Relaxed crystal structures

SrRu3O9 (P6/mmm), relaxed in r2SCAN:
{"group": "P6/mmm", "cell": {"a": 7.285, "c": 3.731}, "sites": [["Sr", "1a", 0, 0, 0], ["Ru", "3f", 0.5, 0, 0], ["O", "3g", 0.5, 0, 0.5], ["O", "6l", 0.2021, 0.4042, 0]]}
